Relaxed structures from a DFT study of an O vacancy near the interface of Al2O3 on GaN(0001)

They can include metastable forms and reference structures, such as a clean host or a free molecule. Learned potentials proposed many of the starting structures, and made any amorphous part.

A reaction's end (Al52Ga75H6N75O78), relaxed in r2SCAN:
286
Lattice="11.4785 0 0 -0.4415 11.47 0 -0.3313 -0.3754 23.6772" pbc="T T T"
N 7.872 5.504 0.035
N 0.796 10.095 0.034
N 8.749 2.46 0.108
N 2.534 4.008 0.085
N 10.963 4.79 0.118
N 6.969 8.559 0.143
N 6.546 0.177 0.229
N 0.344 1.69 0.189
N 4.757 6.27 0.158
N 1.692 7.065 0.246
N 3.909 9.371 0.187
N 10.053 7.836 0.285
N 9.16 10.889 0.285
Ga 5.168 1.488 0.673
Ga 2.164 2.197 0.707
Ga 7.366 3.743 0.672
Ga 2.549 10.633 0.744
Ga 10.483 3.013 0.766
Ga 4.322 4.476 0.751
Ga 1.23 5.247 0.802
Ga 9.586 6.007 0.801
Ga 6.564 6.754 0.767
Ga 3.49 7.575 0.815
Ga 0.35 8.361 0.83
Ga 5.676 9.831 0.824
Ga 10.97 11.341 0.8
Ga 8.307 0.735 0.852
Ga 8.691 9.083 0.885
N 5.195 1.441 2.661
N 2.122 2.199 2.673
N 10.513 2.971 2.717
N 7.406 3.728 2.67
N 4.318 4.489 2.71
N 1.237 5.262 2.742
N 9.624 6.014 2.749
N 6.541 6.787 2.726
N 2.549 10.622 2.705
N 10.963 11.373 2.739
N 8.298 0.69 2.777
N 3.447 7.561 2.751
N 0.365 8.329 2.764
N 8.733 9.088 2.805
N 5.659 9.853 2.759
Ga 3.442 0.933 3.344
Ga 5.651 3.214 3.332
Ga 6.517 0.183 3.367
Ga 0.363 1.694 3.361
Ga 8.738 2.483 3.369
Ga 2.559 3.974 3.358
Ga 10.952 4.747 3.387
Ga 7.851 5.498 3.359
Ga 4.774 6.272 3.356
Ga 1.683 7.042 3.393
Ga 10.07 7.8 3.39
Ga 6.967 8.566 3.405
Ga 3.878 9.356 3.37
Ga 0.806 10.11 3.403
Ga 9.19 10.881 3.401
N 6.53 0.172 5.315
N 3.436 0.923 5.302
N 0.359 1.681 5.318
N 8.753 2.462 5.323
N 5.656 3.214 5.292
N 2.553 3.972 5.314
N 10.953 4.739 5.339
N 7.863 5.508 5.31
N 4.773 6.281 5.307
N 1.677 7.032 5.338
N 10.076 7.798 5.337
N 6.98 8.579 5.347
N 3.878 9.349 5.32
N 0.797 10.095 5.344
N 9.2 10.87 5.348
Ga 5.197 1.436 5.949
Ga 7.42 3.729 5.95
Ga 4.327 4.49 5.923
Ga 6.544 6.785 5.949
Ga 3.446 7.558 5.949
Ga 8.301 0.672 5.958
Ga 2.117 2.189 5.973
Ga 10.522 2.951 5.98
Ga 1.238 5.248 5.985
Ga 9.625 6.016 5.969
Ga 0.357 8.311 5.99
Ga 8.761 9.079 5.979
Ga 5.646 9.859 5.959
Ga 2.554 10.617 5.983
Ga -0.512 11.372 6.002
N 8.307 0.656 7.908
N 5.186 1.433 7.895
N 2.111 2.179 7.931
N 10.532 2.933 7.94
N 7.429 3.728 7.899
N 4.327 4.497 7.867
N 9.624 6.011 7.919
N 6.557 6.799 7.892
N 3.446 7.56 7.893
N 0.364 8.294 7.935
N 8.785 9.072 7.928
N 5.646 9.865 7.906
N 2.541 10.609 7.933
N -0.052 -0.118 7.959
N 1.232 5.236 7.95
Ga 6.527 0.186 8.548
Ga 8.749 2.437 8.537
Ga 5.648 3.219 8.496
Ga 2.586 3.955 8.538
Ga 4.784 6.287 8.486
Ga 6.996 8.601 8.514
Ga 3.876 9.347 8.543
Ga 3.432 0.912 8.59
Ga 0.368 1.652 8.63
Ga 10.918 4.732 8.572
Ga 7.859 5.517 8.557
Ga 1.693 7.038 8.568
Ga 10.098 7.774 8.61
Ga 9.208 10.865 8.568
Ga 0.805 10.045 8.65
N 5.646 3.237 10.42
N 4.806 6.303 10.41
N 7.009 8.652 10.448
N 6.509 0.229 10.494
N 3.411 0.905 10.548
N 8.746 2.437 10.476
N 2.62 3.936 10.501
N 10.887 4.726 10.548
N 7.83 5.52 10.521
N 1.732 6.987 10.518
N 3.866 9.359 10.488
N 9.227 10.876 10.513
N 0.363 1.622 10.631
N 10.101 7.742 10.563
N 0.812 9.965 10.618
Ga 7.401 3.708 11.041
Ga 1.246 5.19 10.971
Ga 10.482 2.912 11.127
Ga 4.39 4.539 11.052
Ga 6.53 6.858 11.072
Ga 3.496 7.561 11.07
Ga 8.805 9.094 11.069
Ga 5.647 9.906 11.052
Ga 8.295 0.653 11.173
Ga 5.17 1.499 11.151
Ga 2.139 2.19 11.232
Ga 2.538 10.591 11.217
Ga 9.552 6.016 11.263
Ga -0.496 11.245 11.262
Ga 0.393 8.127 11.473
H 8.339 0.608 12.709
O 1.148 4.948 12.804
O 6.589 7.396 12.838
O 4.865 1.883 12.93
O 7.311 3.389 12.872
O 4.769 4.751 12.906
O 3.883 7.488 12.881
O 9.057 9.02 12.93
O 5.34 9.997 12.872
O 1.819 2.406 13.097
O 10.37 3 13.07
O 9.046 6.175 13.13
O -0.302 10.779 13.103
O 2.543 10.883 13.116
Al 5.593 3.294 13.728
Al 8.139 7.703 13.671
Al 0.473 3.58 13.779
Al 0.894 6.368 13.814
Al 5.281 8.378 13.797
Al 8.71 2.927 13.871
Al 4.038 6.042 13.906
Al 4.178 10.902 13.911
Al 10.39 9.452 14.127
Al 1.541 -0.2 14.287
Al 2.766 2.466 14.618
O 2.449 6.13 14.746
O 8.576 1.379 14.77
O -0.291 5.267 14.764
Al 9.353 5.766 14.898
H 0.655 7.838 14.923
O 6.935 8.644 14.864
O 5.453 0.491 15.046
O 4.099 3.598 15.005
O 4.228 9.424 14.957
O 0.307 0.889 15.13
O 5.078 6.851 15.053
O 9.622 7.71 15.079
O 6.614 3.017 15.239
O 8.981 4.038 15.172
O 0.629 9.785 15.234
O 2.927 0.813 15.29
O 9.327 10.339 15.271
Al 10.051 0.587 15.395
O 1.276 3.22 15.406
H 0.482 7.305 15.453
Al 6.946 1.214 15.616
O 7.537 5.971 15.64
Al 7.863 9.675 15.992
Al 6.476 7.319 16.119
Al 7.468 4.251 16.282
Al 4.422 0.856 16.524
Al 2.424 6.454 16.5
Al -0.161 4.968 16.564
Al 4.021 9.154 16.644
O 7.172 11.136 16.591
Al 0.558 1.958 16.656
Al 4.377 3.97 16.733
O 2.499 8.226 16.785
O 10.266 1.381 16.917
O 9.757 5.847 16.904
Al 0.97 9.243 16.89
O 0.813 6.27 17.041
Al 9.597 7.627 17.01
O 7.943 8.285 17.094
O 6.081 1.482 17.233
O 3.776 2.402 17.305
O 5.286 8.057 17.335
O 5.946 4.553 17.378
O 3.301 5.241 17.427
O 10.784 8.895 17.419
O -0.131 3.495 17.523
O 3.929 10.75 17.451
O 8.506 3.849 17.763
Al 7.1 0.434 18.114
O 1.449 1.372 18.096
Al 9.563 2.493 18.062
O 1.554 9.897 18.486
Al 9.071 5.38 18.68
O 8.454 1.237 18.803
Al 3.345 2.365 19.018
O 9.694 7.225 18.972
Al 5.059 7.692 19.06
Al 10.256 9.305 19.112
Al 1.506 0.011 19.225
Al 5.909 4.667 19.208
O 2.125 3.69 19.321
O 8.659 10.132 19.319
O 5.873 10.82 19.257
O -0.649 11.015 19.328
Al 0.302 3.468 19.398
Al 2.93 5.335 19.365
O 4.657 6.028 19.448
O 3.725 8.82 19.405
Al 4.059 10.662 19.351
O 10.554 2.195 19.547
O 10.701 4.96 19.452
O 1.691 6.658 19.494
O 3.381 0.631 19.592
Al 9.839 0.505 19.676
O 4.832 3.293 19.679
O 7.553 5.227 19.706
Al 1.929 8.458 19.654
Al -0.183 6.664 19.792
O 6.488 8.117 19.924
Al 7.092 9.715 19.858
O 0.105 8.504 20.058
O 1.568 -0.253 21.144
O 6.734 2.087 21.347
O 0.546 3.636 21.312
O 3.054 5.131 21.299
O 3.959 10.63 21.313
O 9.314 0.624 21.415
O 3.405 2.301 21.534
O 5.82 4.784 21.532
O 10.785 6.327 21.543
O 2.027 8.677 21.47
Al 5.254 2.955 21.572
O 8.966 3.862 21.582
O 7.237 9.771 21.628
Al 3.16 0.471 21.681
Al 7.615 5.143 21.651
O 8.023 6.937 21.718
O 4.825 7.659 21.738
O 10.023 9.27 21.727
Al 0.467 9.612 21.767
Al 8.352 2.136 21.895
Al 2.238 3.654 21.881
Al 10.611 4.529 21.912
Al 6.63 8.082 21.882
Al 4.483 5.907 21.969
Al 3.656 9.015 22.014
Al 9.634 7.531 22.137
Al 8.761 10.481 22.147
H -0.007 1.292 22.845
H 6.254 -0.225 22.885
H 1.355 6.715 22.903
N 3.099 0.519 23.649
N 5.267 2.871 23.646

A reaction's end (Al52Ga75H6N75O78), relaxed in r2SCAN:
286
Lattice="11.4785 0 0 -0.4415 11.47 0 -0.3313 -0.3754 23.6772" pbc="T T T"
N 7.86 5.497 0.04
N 0.796 10.083 0.028
N 8.741 2.455 0.104
N 2.528 4.007 0.076
N 10.949 4.788 0.133
N 6.962 8.554 0.15
N 6.538 0.172 0.224
N 0.336 1.689 0.185
N 4.748 6.264 0.161
N 3.9 9.36 0.186
N 1.683 7.061 0.251
N 10.042 7.832 0.298
N 9.156 10.885 0.288
Ga 5.157 1.483 0.668
Ga 2.159 2.196 0.695
Ga 7.355 3.736 0.672
Ga 4.312 4.47 0.749
Ga 2.543 10.626 0.74
Ga 8.299 0.732 0.845
Ga 10.473 3.009 0.769
Ga 1.225 5.243 0.801
Ga 9.572 6.005 0.811
Ga 6.552 6.75 0.772
Ga 3.48 7.569 0.818
Ga 0.341 8.357 0.833
Ga 5.666 9.829 0.82
Ga 10.97 11.338 0.791
Ga 8.681 9.082 0.889
N 5.184 1.452 2.656
N 2.112 2.214 2.664
N 10.501 2.982 2.717
N 7.394 3.738 2.67
N 4.306 4.5 2.709
N 1.227 5.273 2.741
N 6.527 6.795 2.729
N 2.54 10.632 2.703
N 10.955 11.385 2.733
N 8.285 0.703 2.77
N 9.61 6.024 2.756
N 3.436 7.569 2.753
N 0.353 8.339 2.767
N 8.721 9.098 2.808
N 5.647 9.864 2.755
Ga 3.43 0.949 3.335
Ga 5.638 3.226 3.33
Ga 6.505 0.195 3.36
Ga 0.354 1.711 3.352
Ga 8.725 2.496 3.366
Ga 2.549 3.988 3.359
Ga 10.942 4.759 3.386
Ga 7.837 5.508 3.361
Ga 4.761 6.281 3.361
Ga 1.673 7.053 3.395
Ga 10.058 7.812 3.391
Ga 6.952 8.577 3.402
Ga 3.868 9.365 3.366
Ga 0.795 10.122 3.397
Ga 9.178 10.895 3.387
N 6.514 0.197 5.308
N 3.422 0.958 5.292
N 0.348 1.718 5.308
N 8.739 2.489 5.32
N 5.639 3.243 5.291
N 2.539 4.004 5.317
N 10.945 4.767 5.337
N 7.846 5.533 5.311
N 4.756 6.304 5.315
N 1.664 7.057 5.341
N 10.061 7.822 5.34
N 6.962 8.601 5.342
N 3.865 9.368 5.315
N 0.782 10.123 5.339
N 9.181 10.899 5.33
Ga 8.286 0.7 5.949
Ga 5.184 1.465 5.941
Ga 7.403 3.754 5.949
Ga 4.31 4.516 5.936
Ga 11.386 -0.059 5.971
Ga 2.104 2.224 5.971
Ga 10.507 2.986 5.977
Ga 1.225 5.277 5.994
Ga 9.61 6.036 5.965
Ga 6.527 6.81 5.953
Ga 3.429 7.582 5.957
Ga 0.346 8.337 5.984
Ga 8.741 9.111 5.96
Ga 5.631 9.884 5.953
Ga 2.549 10.649 5.958
N -0.085 -0.052 7.918
N 8.29 0.696 7.899
N 5.175 1.474 7.884
N 2.098 2.237 7.932
N 10.516 2.988 7.937
N 7.409 3.762 7.896
N 4.306 4.535 7.883
N 9.607 6.035 7.914
N 6.538 6.834 7.897
N 3.422 7.593 7.908
N 0.348 8.341 7.937
N 8.757 9.12 7.905
N 5.627 9.9 7.898
N 2.543 10.659 7.9
N 1.217 5.287 7.965
Ga 6.512 0.222 8.537
Ga 8.735 2.477 8.53
Ga 5.631 3.254 8.501
Ga 4.766 6.323 8.504
Ga 6.975 8.64 8.51
Ga 3.858 9.386 8.537
Ga 3.422 0.962 8.569
Ga 0.348 1.708 8.611
Ga 2.563 4.012 8.574
Ga 10.915 4.779 8.598
Ga 7.84 5.547 8.557
Ga 1.672 7.077 8.593
Ga 10.053 7.814 8.555
Ga 0.79 10.137 8.56
Ga 9.191 10.908 8.557
N 5.631 3.27 10.426
N 4.782 6.348 10.431
N 6.988 8.695 10.443
N 6.494 0.267 10.479
N 3.401 0.967 10.521
N 8.737 2.48 10.465
N 2.591 4.023 10.547
N 7.812 5.552 10.52
N 10.043 7.786 10.495
N 3.847 9.402 10.48
N 0.8 10.129 10.496
N 9.216 10.922 10.504
N 0.349 1.698 10.599
N 10.893 4.78 10.583
N 1.679 7.074 10.586
Ga 5.157 1.528 11.143
Ga 10.466 2.961 11.133
Ga 7.388 3.738 11.05
Ga 4.388 4.575 11.074
Ga 1.222 5.271 11.127
Ga 6.522 6.9 11.078
Ga 3.48 7.617 11.11
Ga 0.315 8.361 11.147
Ga 8.776 9.146 11.073
Ga 5.63 9.949 11.052
Ga -0.07 -0.118 11.246
Ga 8.277 0.697 11.162
Ga 2.124 2.243 11.209
Ga 2.532 10.655 11.179
Ga 9.541 6.05 11.251
H 8.31 0.634 12.697
H 0.15 8.511 12.704
O 6.644 7.431 12.84
O 4.846 1.834 12.943
O 7.312 3.333 12.865
O 4.846 4.728 12.921
O 3.939 7.511 12.897
O 9.106 9.032 12.923
O 5.352 10.038 12.87
O 1.13 4.978 12.954
O 1.826 2.371 13.075
O 10.371 2.936 13.069
O 9.069 6.153 13.107
O -0.292 10.935 13.084
O 2.551 10.863 13.063
Al 5.619 3.232 13.75
Al 8.209 7.712 13.677
Al 0.471 3.5 13.811
Al 5.337 8.435 13.81
Al 8.709 2.869 13.875
Al 4.189 6.065 13.89
Al 4.171 10.956 13.913
Al 10.542 9.464 14.018
H 0.644 7.544 14.107
Al 1.593 -0.219 14.272
Al 1.019 6.087 14.382
Al 2.836 2.398 14.563
O 8.645 1.317 14.769
O -0.36 4.97 14.852
Al 9.347 5.695 14.869
O 2.733 5.906 14.851
O 7.002 8.673 14.862
O 4.178 3.478 15.016
O 5.179 6.912 15.043
O 4.256 9.456 14.956
O 5.541 0.465 15.052
O 9.592 7.582 15.08
O 3.044 0.728 15.213
O 0.41 0.824 15.219
O 6.659 2.953 15.243
O 8.91 4.004 15.163
O 0.674 9.717 15.155
O 9.442 10.291 15.25
Al 10.14 0.552 15.402
O 1.382 3.129 15.401
Al 7.023 1.176 15.629
O 7.558 5.944 15.736
Al 7.959 9.68 15.971
Al 6.548 7.35 16.134
Al 7.458 4.211 16.305
Al 4.499 0.827 16.519
O 0.874 6.323 16.536
Al 2.589 6.434 16.522
Al -0.164 4.96 16.638
Al 4.08 9.159 16.64
O 7.262 11.12 16.605
Al 0.634 1.965 16.684
Al 4.369 3.898 16.741
O 2.589 8.19 16.786
Al 0.997 9.122 16.796
O 10.313 1.449 16.89
Al 9.612 7.592 16.947
O 9.806 5.825 17.003
O 7.991 8.305 17.099
O 6.136 1.45 17.245
O 3.793 2.33 17.312
O 5.329 8.049 17.349
O 5.931 4.485 17.387
O 10.826 8.805 17.395
O 3.285 5.154 17.494
O 3.98 10.738 17.467
O 0.01 3.517 17.577
O 8.529 3.828 17.783
Al 7.135 0.386 18.122
O 1.514 1.37 18.145
Al 9.552 2.455 18.086
O 1.558 9.838 18.421
Al 9.065 5.372 18.712
O 8.484 1.191 18.811
Al 3.293 2.302 19.004
O 9.691 7.235 19.037
Al 5.075 7.673 19.068
Al 10.264 9.248 19.078
Al 1.528 -0.058 19.198
Al 5.89 4.633 19.212
O 8.685 10.103 19.336
O 5.904 10.784 19.27
O -0.633 10.978 19.267
Al 0.304 3.453 19.44
O 2.126 3.654 19.399
Al 2.933 5.297 19.387
O 1.646 6.625 19.37
O 3.736 8.797 19.408
Al 4.093 10.635 19.366
O 10.569 2.169 19.548
O 10.701 4.954 19.482
O 4.654 6.014 19.453
O 3.4 0.58 19.613
Al 1.933 8.435 19.616
Al 9.87 0.463 19.684
O 4.8 3.269 19.684
O 7.535 5.206 19.712
Al -0.208 6.663 19.843
O 6.502 8.086 19.936
Al 7.121 9.675 19.865
O 0.12 8.498 20.071
O 1.575 -0.307 21.121
O 6.732 2.074 21.341
O 0.524 3.617 21.341
O 3.027 5.15 21.304
O 3.973 10.6 21.328
O 9.329 0.607 21.418
O 3.397 2.276 21.547
O 5.803 4.763 21.535
O 2.039 8.617 21.451
Al 5.241 2.93 21.563
O 8.959 3.851 21.584
O 10.792 6.32 21.58
O 7.249 9.748 21.634
Al 3.16 0.442 21.669
Al 7.599 5.125 21.658
O 8.019 6.914 21.73
O 4.832 7.641 21.742
O 10.028 9.25 21.743
Al 0.474 9.568 21.756
Al 8.351 2.119 21.892
Al 2.233 3.64 21.864
Al 10.598 4.519 21.934
Al 6.631 8.065 21.892
Al 4.477 5.895 21.975
Al 3.654 8.986 22.012
Al 9.623 7.522 22.152
Al 8.769 10.463 22.151
H -0.02 1.296 22.84
H 6.242 -0.232 22.88
H 1.349 6.713 22.908
N 3.089 0.508 23.643
N 5.259 2.864 23.644

A reaction's end (Al52Ga75H6N75O78), relaxed in r2SCAN:
286
Lattice="11.4785 0 0 -0.4415 11.47 0 -0.3313 -0.3754 23.6772" pbc="T T T"
N 7.857 5.498 0.039
N 0.789 10.086 0.039
N 8.736 2.458 0.117
N 2.523 4.005 0.063
N 10.95 4.784 0.12
N 6.535 0.171 0.233
N 0.333 1.686 0.19
N 4.745 6.266 0.178
N 6.957 8.556 0.153
N 3.898 9.363 0.189
N 1.68 7.06 0.252
N 10.037 7.834 0.3
N 9.15 10.893 0.287
Ga 5.155 1.482 0.67
Ga 2.155 2.197 0.697
Ga 7.35 3.739 0.679
Ga 4.307 4.465 0.749
Ga 2.54 10.627 0.746
Ga 10.474 3.007 0.773
Ga 1.223 5.239 0.797
Ga 9.573 6.001 0.806
Ga 6.554 6.751 0.777
Ga 3.476 7.572 0.826
Ga 0.339 8.354 0.837
Ga 5.663 9.827 0.829
Ga 10.963 11.336 0.802
Ga 8.295 0.732 0.859
Ga 8.678 9.087 0.892
N 5.186 1.433 2.661
N 2.114 2.193 2.668
N 10.505 2.963 2.722
N 7.398 3.722 2.675
N 4.309 4.481 2.71
N 1.23 5.254 2.739
N 6.535 6.78 2.734
N 2.542 10.614 2.708
N 10.956 11.365 2.741
N 8.29 0.684 2.783
N 9.615 6.006 2.753
N 3.439 7.555 2.759
N 0.356 8.321 2.769
N 8.725 9.085 2.812
N 5.65 9.847 2.764
Ga 3.434 0.927 3.343
Ga 5.643 3.205 3.333
Ga 6.509 0.176 3.37
Ga 0.357 1.687 3.362
Ga 8.73 2.477 3.373
Ga 2.551 3.966 3.359
Ga 10.945 4.74 3.388
Ga 7.844 5.49 3.364
Ga 4.766 6.263 3.358
Ga 1.675 7.033 3.396
Ga 10.061 7.794 3.394
Ga 6.959 8.561 3.411
Ga 3.87 9.35 3.376
Ga 0.798 10.102 3.405
Ga 9.184 10.876 3.406
N 6.526 0.163 5.318
N 3.431 0.914 5.302
N 0.355 1.67 5.319
N 8.748 2.452 5.327
N 5.653 3.204 5.292
N 2.548 3.962 5.316
N 10.95 4.729 5.34
N 7.858 5.498 5.314
N 4.769 6.271 5.309
N 1.672 7.023 5.342
N 10.071 7.789 5.341
N 3.874 9.34 5.325
N 0.791 10.085 5.346
N 6.976 8.57 5.351
N 9.196 10.862 5.352
Ga 5.193 1.427 5.947
Ga 4.324 4.48 5.922
Ga 8.299 0.662 5.963
Ga 2.112 2.179 5.973
Ga 10.518 2.942 5.98
Ga 7.416 3.719 5.955
Ga 1.233 5.238 5.986
Ga 9.621 6.006 5.972
Ga 6.541 6.776 5.952
Ga 3.442 7.548 5.951
Ga 0.353 8.301 5.994
Ga 8.757 9.071 5.983
Ga 5.643 9.85 5.963
Ga 2.548 10.607 5.983
Ga -0.517 11.362 6.005
N 8.309 0.644 7.913
N 5.185 1.422 7.893
N 2.109 2.167 7.932
N 10.532 2.921 7.94
N 7.429 3.715 7.905
N 4.329 4.484 7.865
N 9.623 5.998 7.922
N 6.561 6.789 7.895
N 3.446 7.548 7.896
N 0.362 8.282 7.942
N 8.784 9.063 7.932
N 5.647 9.855 7.909
N 2.536 10.595 7.932
N 1.23 5.226 7.952
N -0.496 11.337 7.963
Ga 6.529 0.179 8.549
Ga 8.752 2.425 8.543
Ga 5.648 3.205 8.499
Ga 2.587 3.945 8.531
Ga 4.788 6.274 8.481
Ga 6.997 8.591 8.519
Ga 3.875 9.338 8.54
Ga 3.433 0.896 8.583
Ga 0.363 1.636 8.63
Ga 10.918 4.719 8.574
Ga 7.86 5.505 8.563
Ga 1.693 7.026 8.571
Ga 10.091 7.762 8.61
Ga 9.209 10.853 8.583
Ga 0.801 10.033 8.66
N 5.649 3.219 10.425
N 4.818 6.287 10.403
N 6.512 0.228 10.492
N 3.416 0.883 10.536
N 8.756 2.423 10.482
N 2.627 3.925 10.491
N 10.891 4.71 10.548
N 7.833 5.505 10.531
N 1.74 6.974 10.528
N 7.011 8.643 10.454
N 3.869 9.351 10.482
N 9.233 10.863 10.531
N 0.359 1.6 10.627
N 10.09 7.725 10.56
N 0.809 9.943 10.633
Ga 7.407 3.69 11.042
Ga 4.396 4.526 11.047
Ga 1.25 5.172 10.971
Ga 3.514 7.551 11.05
Ga 5.65 9.905 11.042
Ga 10.491 2.897 11.138
Ga 6.538 6.848 11.081
Ga 8.806 9.084 11.091
Ga 8.298 0.642 11.185
Ga 5.163 1.485 11.152
Ga 2.141 2.168 11.194
Ga 2.539 10.574 11.226
Ga 9.558 5.998 11.272
Ga -0.49 11.225 11.3
Ga 0.369 8.097 11.459
H 8.329 0.592 12.721
O 1.137 4.936 12.801
O 6.63 7.389 12.847
O 3.989 7.481 12.845
O 4.828 1.871 12.944
O 7.324 3.352 12.869
O 4.802 4.74 12.899
O 9.092 9.004 12.949
O 5.36 10.028 12.858
O 1.846 2.378 13.038
O 10.402 2.986 13.09
O 9.081 6.162 13.146
O -0.275 10.745 13.142
O 2.56 10.876 13.116
Al 5.613 3.276 13.73
Al 8.175 7.689 13.684
Al 0.534 3.544 13.766
Al 0.88 6.381 13.785
H 2.527 8.402 13.792
Al 5.339 8.415 13.789
Al 8.731 2.931 13.888
Al 4.087 6.047 13.883
Al 4.203 10.957 13.913
H 1.88 8.62 14.074
Al 10.421 9.4 14.191
Al 1.12 11.165 14.347
Al 2.846 2.384 14.52
O 2.464 6.136 14.683
O 8.626 1.377 14.783
O -0.239 5.307 14.818
Al 9.399 5.768 14.915
O 6.964 8.65 14.859
O 5.516 0.525 15.045
O 4.129 3.563 14.985
O 4.329 9.476 14.958
O 5.078 6.856 15.075
O 9.637 7.71 15.1
O 0.403 0.796 15.242
O 6.651 3.022 15.229
O 8.976 4.067 15.167
O 0.575 9.606 15.234
O 3.019 0.747 15.257
O 1.376 3.148 15.325
O 9.347 10.364 15.292
Al 10.123 0.612 15.423
Al 6.999 1.233 15.625
O 7.559 6.002 15.672
Al 7.88 9.695 15.985
Al 6.486 7.344 16.131
Al 7.454 4.279 16.265
Al 2.5 6.562 16.401
Al 4.471 0.882 16.522
Al -0.064 5.223 16.622
Al 4.107 9.229 16.644
O 7.18 11.14 16.603
Al 0.643 2.072 16.658
Al 4.316 3.987 16.71
O 2.653 8.276 16.748
O 10.315 1.633 16.834
O 0.785 6.757 16.784
O 9.787 5.882 16.947
Al 0.92 8.896 16.856
Al 9.56 7.652 17.035
O 7.925 8.316 17.104
O 6.12 1.517 17.239
O 3.778 2.406 17.299
O 5.897 4.564 17.349
O 3.182 5.253 17.37
O 5.327 8.096 17.351
O 10.698 8.931 17.444
O 0.169 3.723 17.499
O 3.99 10.795 17.479
O 8.487 3.892 17.759
Al 7.081 0.416 18.117
O 1.484 1.436 18.142
Al 9.46 2.498 18.064
O 1.51 9.807 18.433
Al 9.052 5.404 18.705
O 8.461 1.207 18.777
Al 3.303 2.342 19.003
O 9.651 7.226 19.015
Al 5.056 7.699 19.059
Al 10.261 9.356 19.119
Al 1.531 -0.032 19.161
Al 5.879 4.656 19.183
O 5.886 10.821 19.289
O -0.643 11.066 19.289
Al 0.318 3.513 19.36
O 2.155 3.707 19.385
Al 2.904 5.361 19.362
O 4.627 6.026 19.391
O 1.625 6.659 19.428
O 3.722 8.822 19.424
O 8.67 10.157 19.373
Al 4.077 10.658 19.378
O 10.536 2.26 19.469
O 10.683 4.985 19.463
O 3.375 0.601 19.588
Al 1.913 8.462 19.648
Al 9.858 0.542 19.687
O 4.827 3.273 19.673
O 7.517 5.223 19.707
Al -0.237 6.691 19.842
O 6.48 8.116 19.938
Al 7.102 9.707 19.876
O 0.078 8.521 20.086
O 1.568 -0.293 21.122
O 6.73 2.086 21.343
O 0.524 3.637 21.298
O 3.028 5.174 21.302
O 3.955 10.623 21.329
O 9.329 0.653 21.418
O 3.394 2.291 21.528
O 5.79 4.784 21.538
O 2.019 8.64 21.47
Al 5.241 2.946 21.556
O 8.948 3.866 21.581
O 10.767 6.332 21.575
O 7.231 9.772 21.645
Al 3.142 0.459 21.676
Al 7.587 5.141 21.653
O 8.007 6.931 21.727
O 4.818 7.647 21.743
Al 2.227 3.66 21.843
O 10.011 9.275 21.753
Al 0.462 9.594 21.774
Al 8.339 2.145 21.913
Al 10.596 4.524 21.915
Al 6.618 8.08 21.893
Al 4.466 5.905 21.999
Al 3.645 9.001 22.013
Al 8.755 10.494 22.147
Al 9.61 7.539 22.157
H -0.022 1.289 22.846
H 6.244 -0.235 22.889
H 1.35 6.714 22.909
N 3.085 0.512 23.646
N 5.256 2.864 23.644
